Relaxed point defects in NbCuSi (Cmcm)

Each is one defect in a periodic cell, named by the atoms that it adds and removes. Nearby atoms may have rearranged, and its site needn't be the most stable one. Unless it was free, the lattice is the bulk crystal's, which may come from another functional.

One interstitial O atom (Cu8Nb8OSi8), relaxed in r2SCAN with the lattice free:
25
Lattice="0.0677 -0.5312 7.6396 6.1955 0.3027 -3.8063 4.6056 7.6245 -0.5014" pbc="T T T"
Nb 9.777 7.28 -3.67
Cu 6.728 4.066 -1.587
Si 8.268 6.272 -1.373
Si 5.57 6.032 -1.345
Nb 4.622 1.524 -0.653
Nb 1.502 0.906 -0.617
Cu 4.507 4.288 -0.2
Cu 6.48 3.153 0.73
Si 6.745 0.899 0.925
Cu 2.588 3.409 0.937
Nb 6.635 5.755 1.001
Nb 9.848 6.508 1.001
Si 3.256 0.258 1.067
Cu 4.581 4.447 2.342
Nb 1.461 1.234 2.443
Nb 4.695 1.824 2.387
Si 4.662 6.716 2.443
Si 8.695 4.665 2.53
Cu 6.796 3.432 3.194
Cu 2.524 3.737 3.636
Nb 6.74 6.016 3.98
Si 3.247 0.812 4.339
Si 5.89 1.733 4.666
Cu 4.7 3.733 4.766
O 2.994 1.435 5.897
